Relaxed point defects in InGaS3 (Cmc21)

Each is one defect in a periodic cell, named by the atoms that it adds and removes. Nearby atoms may have rearranged, and its site needn't be the most stable one. Unless it was free, the lattice is the bulk crystal's, which may come from another functional.

One S vacancy (Ga10In10S29, charge +2), relaxed in r2SCAN+rVV10:
49
Lattice="7.527 0 -6.1573 5.6452 9.6182 0 5.6452 -9.6182 6.1573" pbc="T T T"
S 9.338 4.141 -4.613
S 11.397 1.218 -4.393
S 11.284 7.596 -4.364
S 9.357 -1.947 -4.349
Ga 13.298 2.191 -3.475
Ga 9.943 2.457 -3.27
In 9.398 6.449 -3.138
In 13.16 6.393 -3.135
S 9.421 -4.255 -1.569
S 13.158 -4.164 -1.595
S 11.265 5.326 -1.568
S 7.522 5.38 -1.565
S 11.27 -1.213 -1.353
S 15.076 -1.238 -1.354
S 7.513 -1.273 -1.344
S 3.756 -1.243 -1.323
S 5.712 1.908 -1.262
S 9.392 1.903 -1.253
S 13.177 1.948 -1.257
S 16.96 1.936 -1.192
Ga 5.633 -2.232 -0.423
Ga 9.407 -2.215 -0.431
Ga 13.166 -2.126 -0.426
Ga 7.513 7.418 -0.408
In 13.178 -6.257 -0.292
In 9.385 -6.41 -0.094
In 3.797 3.192 -0.059
In 11.31 3.197 -0.008
In 7.572 3.282 -0.041
S 11.386 -5.478 1.533
S 5.661 4.215 1.523
S 7.55 -5.414 1.567
S 9.442 4.223 1.569
S 7.587 1.221 1.72
S 9.328 -8.405 1.795
S 5.639 -1.97 1.791
S 9.429 -2.013 1.791
S 13.166 -1.995 1.798
S 11.266 1.2 1.765
Ga 7.436 -7.447 2.72
Ga 9.419 2.177 2.716
Ga 10.793 -7.16 2.879
In 7.528 -3.17 2.965
In 11.294 -3.192 3.018
In 3.726 -3.137 2.964
S 9.392 -4.297 4.576
S 11.275 -1.258 4.817
S 7.508 -7.686 4.967
Ga 9.404 -2.241 5.73

One S vacancy (Ga10In10S29, charge -2), loosely relaxed in r2SCAN+rVV10:
49
Lattice="7.527 0 -6.1573 5.6452 9.6182 0 5.6452 -9.6182 6.1573" pbc="T T T"
S 9.386 4.312 -4.611
S 11.281 1.303 -4.387
S 9.365 -2.076 -4.271
S 7.573 1.252 -4.324
S 11.073 7.554 -4.348
Ga 13.179 2.193 -3.444
Ga 5.695 2.251 -3.442
Ga 9.424 2.299 -3.423
In 13.025 6.366 -3.118
S 13.241 -4.295 -1.629
S 11.232 5.287 -1.568
S 9.383 -4.284 -1.53
S 15.114 -1.204 -1.465
S 3.634 -1.294 -1.396
S 7.567 5.229 -1.405
S 7.466 -1.31 -1.344
S 11.369 -1.349 -1.232
S 9.482 1.915 -1.219
S 13.221 1.948 -1.227
S 17.002 1.926 -1.237
S 5.639 1.983 -1.225
Ga 5.51 -2.312 -0.51
Ga 9.405 -2.237 -0.42
Ga 7.53 7.258 -0.347
Ga 13.383 -2.309 -0.25
In 9.487 -6.432 -0.053
In 11.352 3.257 -0.058
In 13.224 -6.4 -0.03
In 7.59 3.178 -0.027
In 3.791 3.332 -0.048
S 7.607 -5.394 1.544
S 11.325 -5.374 1.51
S 5.67 4.221 1.589
S 9.486 4.176 1.621
S 5.589 -2.039 1.724
S 9.451 -8.394 1.798
S 9.408 -1.95 1.784
S 7.545 1.227 1.779
S 11.372 1.212 1.777
In 14.237 -2.706 2.314
Ga 7.576 -7.398 2.709
Ga 9.467 2.144 2.704
In 7.544 -3.178 2.975
In 3.776 -3.226 3.083
In 11.465 -2.951 3.058
S 9.48 -4.17 4.575
S 7.595 -7.614 4.924
S 11.337 -1.141 5.07
Ga 9.403 -2.138 5.738

One S vacancy (Ga10In10S29, charge +1, atomic moments summing to 0.6 μB), loosely relaxed in r2SCAN+rVV10:
49
Lattice="7.527 0 -6.1573 5.6452 9.6182 0 5.6452 -9.6182 6.1573" pbc="T T T"
S 9.366 4.175 -4.613
S 9.355 -1.95 -4.375
S 11.29 7.608 -4.363
S 11.397 1.213 -4.333
Ga 13.31 2.163 -3.466
Ga 10.101 2.633 -3.182
In 9.39 6.437 -3.175
In 13.165 6.376 -3.139
S 9.421 -4.249 -1.559
S 13.122 -4.156 -1.636
S 11.257 5.313 -1.57
S 7.524 5.365 -1.57
S 3.75 -1.257 -1.353
S 7.51 -1.272 -1.365
S 15.081 -1.264 -1.36
S 11.259 -1.195 -1.36
S 5.711 1.903 -1.243
S 9.389 1.932 -1.247
S 16.97 1.927 -1.203
S 13.199 1.956 -1.244
Ga 13.153 -2.139 -0.451
Ga 5.629 -2.231 -0.44
Ga 9.403 -2.211 -0.435
Ga 7.511 7.399 -0.433
In 13.197 -6.258 -0.281
In 9.42 -6.411 -0.075
In 3.803 3.148 -0.031
In 11.302 3.183 0.004
In 7.556 3.276 -0.039
S 11.395 -5.487 1.554
S 7.544 -5.415 1.558
S 5.67 4.207 1.56
S 9.431 4.234 1.573
S 7.608 1.212 1.732
S 9.425 -2.017 1.784
S 13.148 -2.001 1.774
S 5.638 -1.947 1.769
S 11.259 1.201 1.766
S 14.984 1.208 1.775
Ga 7.456 -7.467 2.698
Ga 9.421 2.188 2.722
In 3.725 -3.118 2.949
Ga 10.606 -7.014 2.984
In 7.518 -3.188 2.96
In 11.284 -3.238 2.99
S 9.396 -4.334 4.566
S 11.263 -1.295 4.8
S 7.523 -7.698 4.941
Ga 9.401 -2.291 5.734

One S vacancy (Ga10In10S29, charge -1, atomic moments summing to 0.6 μB), loosely relaxed in r2SCAN+rVV10:
49
Lattice="7.527 0 -6.1573 5.6452 9.6182 0 5.6452 -9.6182 6.1573" pbc="T T T"
S 9.405 4.291 -4.614
S 7.574 1.247 -4.35
S 11.293 1.283 -4.377
S 11.142 7.586 -4.357
S 9.362 -2.047 -4.3
In 8.72 6.876 -3.743
Ga 5.69 2.217 -3.457
Ga 13.194 2.201 -3.455
Ga 9.428 2.279 -3.428
In 13.056 6.355 -3.112
S 13.215 -4.266 -1.57
S 11.225 5.31 -1.579
S 9.391 -4.269 -1.534
S 7.584 5.297 -1.49
S 3.668 -1.279 -1.431
S 15.063 -1.227 -1.371
S 7.49 -1.304 -1.327
S 11.359 -1.327 -1.196
S 9.474 1.947 -1.22
S 5.655 1.989 -1.237
S 13.211 1.966 -1.236
S 16.996 1.957 -1.239
Ga 5.545 -2.303 -0.499
Ga 9.397 -2.242 -0.389
Ga 7.544 7.321 -0.372
Ga 13.301 -2.302 -0.2
In 9.462 -6.427 -0.065
In 11.352 3.28 -0.058
In 13.242 -6.413 -0.042
In 7.584 3.189 -0.048
In 3.787 3.268 -0.031
S 11.328 -5.38 1.526
S 7.601 -5.367 1.55
S 5.681 4.227 1.556
S 9.465 4.224 1.591
S 5.591 -2.011 1.738
S 9.441 -8.381 1.778
S 9.454 -1.994 1.83
S 7.56 1.241 1.781
S 11.356 1.254 1.765
Ga 7.569 -7.381 2.701
Ga 9.461 2.191 2.698
In 7.511 -3.163 2.999
In 3.768 -3.203 3.08
In 11.36 -3.212 3.1
S 9.422 -4.212 4.612
S 7.589 -7.638 4.912
S 11.336 -1.221 4.903
Ga 9.411 -2.157 5.735

One S vacancy (Ga10In10S29, charge -3, atomic moments summing to 0.7 μB), loosely relaxed in r2SCAN+rVV10:
49
Lattice="7.527 0 -6.1573 5.6452 9.6182 0 5.6452 -9.6182 6.1573" pbc="T T T"
S 9.416 4.256 -4.649
S 11.298 1.251 -4.391
S 11.224 7.606 -4.376
S 9.382 -2.1 -4.261
S 7.573 1.226 -4.343
In 8.8 6.852 -3.63
Ga 5.687 2.231 -3.471
Ga 13.17 2.189 -3.462
Ga 9.439 2.261 -3.458
In 13.04 6.365 -3.119
In 11.298 -3.232 -3.039
S 11.186 5.339 -1.578
S 9.35 -4.289 -1.516
S 7.443 -1.295 -1.355
S 15.111 -1.249 -1.4
S 7.53 5.285 -1.418
S 16.978 1.901 -1.265
S 11.32 -1.37 -1.233
S 3.691 -1.171 -1.2
S 5.645 1.998 -1.248
S 9.466 1.953 -1.238
S 13.2 1.961 -1.242
Ga 5.532 -2.277 -0.449
Ga 9.363 -2.215 -0.419
Ga 7.532 7.305 -0.351
In 9.481 -6.447 -0.062
In 13.212 -6.422 -0.053
Ga 13.347 -2.403 -0.108
In 3.774 3.32 -0.081
In 11.339 3.294 -0.078
In 7.576 3.236 -0.043
S 7.604 -5.407 1.535
S 11.317 -5.41 1.477
S 5.647 4.215 1.591
S 9.467 4.18 1.606
S 7.533 1.242 1.745
S 11.353 1.212 1.743
S 9.442 -8.431 1.785
S 5.613 -2.084 1.788
S 9.265 -1.882 1.765
Ga 7.567 -7.419 2.679
Ga 9.453 2.14 2.68
In 11.498 -2.798 2.888
In 7.552 -3.214 3.057
S 5.69 -4.378 4.497
S 9.506 -4.185 4.56
S 7.587 -7.642 4.889
S 11.361 -1.083 5.071
Ga 9.456 -2.149 5.708

One Ga vacancy (Ga9In10S30, charge -3), relaxed in r2SCAN+rVV10:
49
Lattice="7.527 0 -6.1573 5.6452 9.6182 0 5.6452 -9.6182 6.1573" pbc="T T T"
S 9.472 4.236 -4.663
S 7.53 1.267 -4.356
S 11.285 1.204 -4.339
S 11.175 7.582 -4.309
Ga 13.176 2.206 -3.481
Ga 5.659 2.276 -3.452
Ga 9.407 2.266 -3.453
In 13.24 6.604 -3.236
In 9.333 6.522 -2.858
S 7.523 4.978 -1.983
S 9.401 -4.265 -1.562
S 13.097 -4.251 -1.561
S 11.393 5.394 -1.54
S 14.977 -1.277 -1.292
S 7.615 -1.21 -1.281
S 11.269 -1.245 -1.277
S 13.198 1.996 -1.25
S 16.956 1.976 -1.269
S 3.837 -1.246 -1.219
S 5.648 1.976 -1.235
S 9.427 2.003 -1.234
Ga 9.417 -2.286 -0.375
Ga 13.128 -2.257 -0.371
Ga 5.674 -2.145 -0.431
In 9.447 -6.383 -0.061
In 11.302 3.265 -0.072
In 7.525 3.352 -0.056
In 13.182 -6.37 -0.024
In 3.748 3.162 -0.044
S 11.249 -5.36 1.503
S 1.863 -2.212 1.518
S 5.633 4.218 1.543
S 9.445 4.234 1.548
S 7.529 -5.398 1.567
S 11.305 1.237 1.733
S 7.539 1.263 1.745
S 9.432 -8.366 1.773
S 9.44 -2.075 1.839
S 5.718 -2.008 1.824
S 13.155 -1.975 1.833
Ga 7.535 -7.44 2.683
Ga 9.428 2.201 2.669
In 3.654 -3.027 2.91
In 7.53 -3.233 3.069
In 11.359 -3.084 3.281
S 9.354 -4.279 4.646
S 7.497 -7.67 4.896
S 11.178 -1.253 4.925
Ga 9.383 -2.188 5.773

One Ga vacancy (Ga9In10S30, charge -2, atomic moments summing to 0.6 μB), relaxed in r2SCAN+rVV10:
49
Lattice="7.527 0 -6.1573 5.6452 9.6182 0 5.6452 -9.6182 6.1573" pbc="T T T"
S 9.475 4.246 -4.686
S 11.299 1.238 -4.357
S 7.527 1.284 -4.369
S 11.166 7.608 -4.248
Ga 13.181 2.249 -3.494
Ga 5.645 2.286 -3.477
Ga 9.406 2.28 -3.468
In 13.224 6.537 -3.244
In 9.322 6.456 -2.874
S 7.501 4.94 -1.998
S 9.411 -4.221 -1.589
S 13.111 -4.238 -1.557
S 11.393 5.37 -1.55
S 15.006 -1.27 -1.277
S 7.602 -1.218 -1.302
S 11.29 -1.235 -1.295
S 5.623 1.939 -1.263
S 9.435 1.985 -1.252
S 13.203 2.005 -1.27
S 16.961 1.973 -1.293
S 3.745 -1.38 -1.077
Ga 5.703 -2.192 -0.416
Ga 9.436 -2.241 -0.371
Ga 13.141 -2.244 -0.353
Ga 16.877 -2.224 -0.327
In 9.448 -6.392 -0.085
In 3.739 3.147 -0.072
In 7.519 3.287 -0.096
In 11.305 3.251 -0.079
In 13.177 -6.372 -0.037
S 7.532 -5.384 1.546
S 11.233 -5.35 1.474
S 5.656 4.257 1.503
S 9.422 4.271 1.514
S 1.868 -1.978 1.617
S 7.534 1.281 1.738
S 11.292 1.26 1.727
S 9.425 -8.368 1.75
S 5.726 -1.986 1.829
S 9.444 -2.038 1.861
S 13.152 -1.962 1.861
Ga 7.539 -7.425 2.664
Ga 9.418 2.241 2.654
In 3.696 -3.072 2.906
In 7.533 -3.238 3.068
In 11.345 -3.113 3.271
S 9.344 -4.278 4.647
S 7.487 -7.677 4.877
S 11.273 -1.378 5.104

One In vacancy (Ga10In9S30, charge -3), loosely relaxed in r2SCAN+rVV10:
49
Lattice="7.527 0 -6.1573 5.6452 9.6182 0 5.6452 -9.6182 6.1573" pbc="T T T"
S 9.358 4.247 -4.636
S 11.271 1.256 -4.379
S 9.448 -2.015 -4.347
S 11.281 7.621 -4.333
S 7.545 1.028 -4.185
Ga 5.764 2.229 -3.536
Ga 9.31 2.243 -3.541
Ga 13.141 2.24 -3.488
In 9.41 6.286 -3.185
In 13.188 6.403 -3.154
S 13.16 -4.229 -1.567
S 9.395 -4.219 -1.535
S 7.524 5.372 -1.51
S 11.314 5.389 -1.517
S 3.758 -1.269 -1.374
S 7.527 -1.235 -1.321
S 11.27 -1.214 -1.282
S 15.046 -1.21 -1.296
S 13.215 2.044 -1.267
S 5.609 2.07 -1.267
S 9.44 2.077 -1.273
S 17.112 2.063 -1.24
Ga 13.167 -2.253 -0.408
Ga 5.637 -2.193 -0.414
Ga 9.397 -2.202 -0.379
Ga 7.525 7.414 -0.417
In 9.594 -6.47 -0.078
In 3.594 3.142 -0.112
In 7.52 3.191 -0.048
In 11.333 3.21 -0.007
S 7.599 -5.394 1.517
S 11.38 -5.371 1.534
S 5.617 4.259 1.523
S 9.412 4.234 1.55
S 11.31 1.265 1.747
S 9.471 -8.372 1.758
S 5.635 -1.953 1.794
S 9.364 -2.005 1.842
S 13.157 -2.014 1.824
S 7.509 1.271 1.759
Ga 7.594 -7.433 2.738
Ga 9.417 2.192 2.762
In 11.25 -3.324 2.981
In 7.457 -3.266 3.054
In 3.815 -3.239 3.072
S 9.381 -4.219 4.645
S 11.29 -1.271 4.804
S 7.356 -7.538 4.894
Ga 9.399 -2.186 5.753

One In vacancy (Ga10In9S30, charge -2, atomic moments summing to 0.6 μB), relaxed in r2SCAN+rVV10:
49
Lattice="7.527 0 -6.1573 5.6452 9.6182 0 5.6452 -9.6182 6.1573" pbc="T T T"
S 9.31 4.23 -4.643
S 11.264 1.271 -4.386
S 9.445 -2.022 -4.348
S 11.275 7.606 -4.334
S 7.527 1.016 -4.175
Ga 5.752 2.215 -3.498
Ga 9.301 2.229 -3.527
Ga 13.151 2.243 -3.486
In 9.405 6.287 -3.187
In 13.188 6.406 -3.148
S 13.163 -4.222 -1.572
S 9.418 -4.222 -1.534
S 7.524 5.354 -1.52
S 11.308 5.389 -1.526
S 3.746 -1.268 -1.377
S 7.532 -1.242 -1.321
S 11.278 -1.203 -1.284
S 15.052 -1.196 -1.295
S 9.435 2.062 -1.268
S 13.271 2.057 -1.264
S 17.192 2.015 -1.242
S 5.546 2.061 -1.236
Ga 5.632 -2.185 -0.421
Ga 9.408 -2.197 -0.38
Ga 13.167 -2.242 -0.406
Ga 7.526 7.393 -0.417
In 3.57 3.21 -0.065
In 9.614 -6.399 -0.036
In 7.511 3.187 -0.047
In 11.342 3.218 -0.042
S 7.589 -5.388 1.522
S 11.409 -5.395 1.543
S 5.623 4.259 1.526
S 9.429 4.233 1.551
S 11.317 1.243 1.712
S 9.458 -8.364 1.764
S 9.372 -2.009 1.842
S 13.157 -2.018 1.826
S 5.64 -1.931 1.786
S 7.534 1.266 1.786
Ga 7.563 -7.43 2.695
Ga 9.46 2.2 2.716
In 11.252 -3.321 2.981
In 7.453 -3.235 3.046
In 3.824 -3.21 3.063
S 9.365 -4.227 4.635
S 11.289 -1.291 4.807
S 7.287 -7.587 4.886
Ga 9.394 -2.196 5.755

One interstitial S atom (Ga10In10S31, charge -2), loosely relaxed in r2SCAN+rVV10:
51
Lattice="7.527 0 -6.1573 5.6452 9.6182 0 5.6452 -9.6182 6.1573" pbc="T T T"
S 9.456 4.232 -4.742
S 11.291 1.266 -4.376
S 7.506 1.342 -4.345
S 11.167 7.621 -4.301
S 9.245 -1.424 -4.02
Ga 9.408 2.308 -3.457
Ga 13.146 2.317 -3.501
In 13.142 6.55 -3.133
In 9.288 6.372 -3.038
S 7.375 4.866 -2.339
S 9.343 -4.237 -1.634
S 11.274 5.396 -1.528
S 13.154 -4.196 -1.394
S 11.26 -1.277 -1.27
S 15.042 -1.272 -1.323
S 3.696 -1.224 -1.273
S 5.593 2.002 -1.289
S 13.1 1.999 -1.291
S 7.453 -1.23 -1.184
S 16.963 1.696 -1.207
S 9.377 2.088 -1.22
Ga 9.373 -2.243 -0.384
Ga 5.547 -2.235 -0.328
Ga 13.159 -2.181 -0.326
In 9.441 -6.562 -0.18
In 7.423 3.426 -0.164
In 13.141 -6.432 -0.099
In 3.692 3.16 -0.104
In 11.245 3.263 0.041
Ga 7.549 7.564 -0.026
S 8.486 5.595 0.534
S 11.169 -5.379 1.297
S 7.699 -5.445 1.489
S 5.497 4.324 1.536
S 11.358 1.009 1.667
S 7.54 1.47 1.677
S 9.442 -8.438 1.752
S 5.62 -1.984 1.894
S 9.327 -2.049 1.851
S 13.161 -1.859 1.866
S 10.259 4.014 2.267
Ga 7.508 -7.497 2.584
Ga 11.248 -7.28 2.641
Ga 9.536 1.975 2.735
In 3.577 -3.175 2.874
In 11.28 -3.18 2.983
In 7.431 -3.358 3.065
S 9.369 -4.27 4.597
S 7.463 -7.676 4.82
S 11.33 -1.414 4.952
Ga 9.348 -2.275 5.797

One interstitial S atom (Ga10In10S31, charge -1, atomic moments summing to 0.7 μB), loosely relaxed in r2SCAN+rVV10:
51
Lattice="7.527 0 -6.1573 5.6452 9.6182 0 5.6452 -9.6182 6.1573" pbc="T T T"
S 9.441 4.228 -4.707
S 7.515 1.296 -4.361
S 11.288 1.251 -4.377
S 11.213 7.633 -4.308
S 9.298 -1.602 -4.06
Ga 9.406 2.267 -3.462
Ga 13.137 2.292 -3.486
In 11.183 -3.089 -3.141
In 9.315 6.415 -3.11
In 13.138 6.467 -3.119
S 7.386 5.001 -2.237
S 9.376 -4.226 -1.58
S 11.288 5.38 -1.562
S 13.148 -4.169 -1.393
S 3.69 -1.264 -1.269
S 15.057 -1.247 -1.332
S 5.549 1.93 -1.29
S 13.136 1.996 -1.275
S 7.452 -1.233 -1.226
S 11.259 -1.21 -1.237
S 16.954 1.798 -1.198
S 9.4 2.021 -1.231
Ga 5.566 -2.249 -0.36
Ga 9.362 -2.206 -0.375
Ga 13.174 -2.137 -0.331
In 7.397 3.218 -0.173
In 9.433 -6.485 -0.127
In 13.144 -6.405 -0.066
In 3.691 3.179 -0.09
Ga 7.547 7.458 -0.088
In 11.271 3.237 -0.014
S 8.513 5.404 0.285
S 11.199 -5.385 1.413
S 7.638 -5.43 1.516
S 5.532 4.284 1.525
S 11.312 1.122 1.709
S 15.063 1.181 1.743
S 7.534 1.396 1.722
S 5.623 -1.989 1.863
S 9.318 -2.009 1.854
S 13.156 -1.818 1.856
S 10.074 4.157 2.117
Ga 7.522 -7.48 2.625
Ga 11.246 -7.362 2.645
Ga 9.481 2.082 2.752
In 11.266 -3.125 2.969
In 7.448 -3.321 3.077
S 9.371 -4.261 4.606
S 7.464 -7.663 4.852
S 11.336 -1.386 4.958
Ga 9.359 -2.261 5.79

One interstitial Ga atom (Ga11In10S30, charge +3), relaxed in r2SCAN+rVV10:
51
Lattice="7.527 0 -6.1573 5.6452 9.6182 0 5.6452 -9.6182 6.1573" pbc="T T T"
S 9.415 4.132 -4.713
S 7.494 1.173 -4.388
S 11.312 1.432 -4.271
S 11.268 7.655 -4.293
Ga 5.627 2.196 -3.467
Ga 9.23 2.232 -3.409
Ga 13.388 2.321 -3.399
In 9.378 6.224 -3.383
In 13.083 6.353 -3.071
In 11.298 -3.488 -2.972
S 7.565 5.41 -1.654
S 11.162 5.378 -1.595
S 9.317 -4.264 -1.515
S 13.239 -4.254 -1.48
S 11.276 -1.318 -1.404
S 7.533 -1.235 -1.392
S 15.043 -1.224 -1.369
S 16.898 1.933 -1.275
S 5.669 1.996 -1.232
S 9.411 1.965 -1.227
S 13.188 1.976 -1.227
S 3.768 -0.983 -1.042
Ga 5.691 -2.244 -0.504
Ga 7.455 7.393 -0.54
Ga 9.384 -2.203 -0.406
Ga 13.184 -2.158 -0.397
In 3.779 3.276 -0.194
In 13.131 -6.532 -0.103
In 7.555 3.23 -0.066
In 9.425 -6.44 0.003
In 11.315 3.189 -0.035
Ga 3.766 -0.686 1.254
S 11.323 -5.395 1.525
S 9.426 4.186 1.544
S 5.672 4.274 1.527
S 7.52 -5.363 1.57
S 1.978 -2.055 1.737
S 7.531 1.214 1.725
S 11.32 1.199 1.731
S 9.411 -8.393 1.776
S 5.557 -2.042 1.761
S 9.343 -1.955 1.807
S 13.205 -1.915 1.835
Ga 7.522 -7.438 2.685
Ga 9.438 2.12 2.661
In 11.276 -3.152 2.928
In 7.61 -3.283 3.134
S 9.499 -4.165 4.652
S 11.276 -1.163 4.8
S 7.551 -7.668 4.91
Ga 9.409 -2.098 5.775

One interstitial Ga atom (Ga11In10S30, charge +1), relaxed in r2SCAN+rVV10:
51
Lattice="7.527 0 -6.1573 5.6452 9.6182 0 5.6452 -9.6182 6.1573" pbc="T T T"
S 9.45 4.229 -4.629
S 9.375 -1.893 -4.357
S 7.55 1.223 -4.447
S 11.321 1.218 -4.398
S 11.268 7.67 -4.346
Ga 5.657 2.142 -3.501
Ga 9.422 2.183 -3.495
Ga 13.173 2.246 -3.488
In 9.402 6.43 -3.17
In 13.156 6.421 -3.193
S 9.407 -4.249 -1.67
S 7.557 5.378 -1.553
S 11.301 5.407 -1.588
S 13.095 -4.228 -1.534
S 7.525 -1.217 -1.367
S 15.045 -1.303 -1.314
S 3.779 -1.231 -1.341
S 11.275 -1.19 -1.322
S 5.661 1.924 -1.278
S 9.42 1.969 -1.273
S 13.211 1.984 -1.274
S 16.95 2.139 -1.31
Ga 9.391 -2.233 -0.533
Ga 5.663 -2.188 -0.418
Ga 13.102 -2.212 -0.374
Ga 7.585 7.402 -0.396
In 11.309 3.232 -0.163
In 3.778 3.128 -0.08
In 7.523 3.22 -0.138
In 13.231 -6.388 -0.031
In 9.408 -6.34 -0.049
S 9.445 4.441 1.378
S 7.505 -5.404 1.507
S 5.653 4.245 1.478
S 11.319 -5.416 1.559
S 9.415 -8.386 1.696
S 9.377 -2.304 1.704
S 13.118 -1.977 1.841
S 5.702 -1.925 1.806
S 11.214 1.343 1.772
S 7.619 1.375 1.776
Ga 9.428 2.587 2.647
Ga 7.552 -7.433 2.654
In 11.312 -3.326 3.05
In 3.758 -3.064 2.955
In 7.443 -3.325 3.054
Ga 9.418 -0.197 3.241
S 9.374 -4.301 4.611
S 11.269 -1.321 4.849
S 7.52 -7.667 4.872
Ga 9.387 -2.306 5.786

One interstitial Ga atom (Ga11In10S30, charge +2, atomic moments summing to 0.7 μB), loosely relaxed in r2SCAN+rVV10:
51
Lattice="7.527 0 -6.1573 5.6452 9.6182 0 5.6452 -9.6182 6.1573" pbc="T T T"
S 9.462 4.218 -4.621
S 9.351 -1.885 -4.388
S 7.545 1.22 -4.435
S 11.32 1.191 -4.378
S 11.301 7.637 -4.37
Ga 5.654 2.13 -3.486
Ga 9.421 2.174 -3.481
Ga 13.18 2.178 -3.459
In 9.413 6.441 -3.194
In 13.18 6.395 -3.184
S 9.421 -4.205 -1.61
S 7.542 5.428 -1.571
S 11.302 5.427 -1.596
S 13.09 -4.213 -1.528
S 15.108 -1.302 -1.36
S 3.794 -1.2 -1.376
S 7.517 -1.185 -1.39
S 11.275 -1.144 -1.338
S 5.677 1.922 -1.258
S 16.953 2.099 -1.338
S 9.411 1.98 -1.246
S 13.193 1.963 -1.236
Ga 9.382 -2.146 -0.519
Ga 5.668 -2.164 -0.423
Ga 13.096 -2.179 -0.404
Ga 7.597 7.466 -0.435
In 7.518 3.256 -0.153
In 11.296 3.273 -0.189
In 3.785 3.108 -0.061
In 9.397 -6.378 -0.042
In 13.237 -6.394 -0.017
S 9.427 4.458 1.363
S 7.475 -5.463 1.523
S 11.299 -5.433 1.534
S 5.696 4.181 1.51
S 15.061 1.204 1.71
S 9.37 -2.192 1.754
S 13.127 -1.961 1.811
S 5.717 -1.935 1.808
S 7.667 1.301 1.848
S 11.157 1.281 1.839
Ga 9.42 2.634 2.642
Ga 7.542 -7.497 2.68
In 11.317 -3.332 3.009
In 3.743 -3.031 2.951
In 7.435 -3.372 3.051
Ga 9.418 -0.159 3.227
S 9.39 -4.335 4.583
S 11.207 -1.29 4.781
S 7.514 -7.688 4.898
Ga 9.399 -2.352 5.769

One interstitial In atom (Ga10In11S30, charge +3), loosely relaxed in r2SCAN+rVV10:
51
Lattice="7.527 0 -6.1573 5.6452 9.6182 0 5.6452 -9.6182 6.1573" pbc="T T T"
S 9.471 4.209 -4.618
S 9.343 -1.86 -4.402
S 7.544 1.209 -4.442
S 11.315 1.176 -4.361
S 11.327 7.621 -4.368
Ga 5.648 2.094 -3.483
Ga 9.413 2.162 -3.472
Ga 13.158 2.186 -3.444
In 9.433 6.447 -3.208
In 13.208 6.373 -3.18
S 9.445 -4.176 -1.592
S 7.55 5.456 -1.585
S 11.317 5.457 -1.599
S 13.072 -4.207 -1.522
S 3.813 -1.18 -1.386
S 7.53 -1.16 -1.403
S 16.941 2.138 -1.374
S 15.143 -1.362 -1.33
S 11.279 -1.103 -1.338
S 5.683 1.898 -1.251
S 9.403 1.99 -1.23
S 13.176 1.969 -1.224
Ga 9.383 -2.105 -0.52
Ga 13.047 -2.188 -0.397
Ga 5.694 -2.134 -0.419
Ga 7.649 7.477 -0.434
In 7.502 3.289 -0.195
In 11.283 3.32 -0.227
In 3.775 3.056 -0.063
In 9.367 -6.372 -0.03
In 13.253 -6.393 0.004
S 9.415 4.521 1.318
S 7.444 -5.49 1.531
S 11.293 -5.467 1.518
S 5.704 4.165 1.496
S 15.052 1.191 1.7
S 9.378 -2.205 1.773
S 13.131 -1.955 1.807
S 5.756 -1.92 1.819
S 7.665 1.326 1.879
S 11.129 1.297 1.85
Ga 9.413 2.728 2.609
Ga 7.541 -7.519 2.691
In 3.751 -2.98 2.936
In 11.335 -3.373 2.984
In 7.425 -3.422 3.058
In 9.392 -0.128 3.285
S 9.4 -4.396 4.562
S 11.174 -1.344 4.778
S 7.491 -7.723 4.905
Ga 9.412 -2.466 5.799

One interstitial In atom (Ga10In11S30, charge +1), relaxed in r2SCAN+rVV10:
51
Lattice="7.527 0 -6.1573 5.6452 9.6182 0 5.6452 -9.6182 6.1573" pbc="T T T"
S 9.446 4.227 -4.636
S 7.556 1.204 -4.451
S 11.332 1.226 -4.402
S 9.381 -1.864 -4.34
S 11.267 7.687 -4.329
Ga 5.653 2.121 -3.513
Ga 9.422 2.178 -3.503
Ga 13.161 2.296 -3.491
In 9.41 6.437 -3.169
In 13.159 6.433 -3.193
S 9.406 -4.249 -1.698
S 11.308 5.426 -1.583
S 13.064 -4.247 -1.518
S 7.595 5.379 -1.536
S 7.53 -1.195 -1.357
S 15.015 -1.349 -1.262
S 3.795 -1.224 -1.328
S 11.277 -1.19 -1.289
S 5.656 1.918 -1.29
S 9.425 1.981 -1.285
S 13.216 2.002 -1.287
S 16.939 2.147 -1.326
Ga 9.384 -2.237 -0.551
Ga 5.678 -2.176 -0.403
Ga 7.615 7.404 -0.372
Ga 13.074 -2.249 -0.331
In 7.513 3.231 -0.165
In 11.314 3.257 -0.186
In 9.411 -6.315 -0.053
In 3.771 3.113 -0.086
In 13.229 -6.411 -0.03
S 9.458 4.5 1.355
S 7.51 -5.401 1.507
S 5.631 4.28 1.46
S 11.333 -5.436 1.562
S 9.383 -2.505 1.664
S 15.054 1.227 1.677
S 11.209 1.405 1.737
S 7.613 1.456 1.747
S 5.73 -1.9 1.824
S 13.096 -1.988 1.879
Ga 7.56 -7.427 2.644
Ga 9.432 2.673 2.644
In 3.767 -3.031 2.953
In 7.414 -3.358 3.09
In 11.332 -3.38 3.095
In 9.399 -0.254 3.145
S 9.363 -4.318 4.626
S 7.515 -7.682 4.859
S 11.283 -1.363 4.891
Ga 9.383 -2.33 5.812
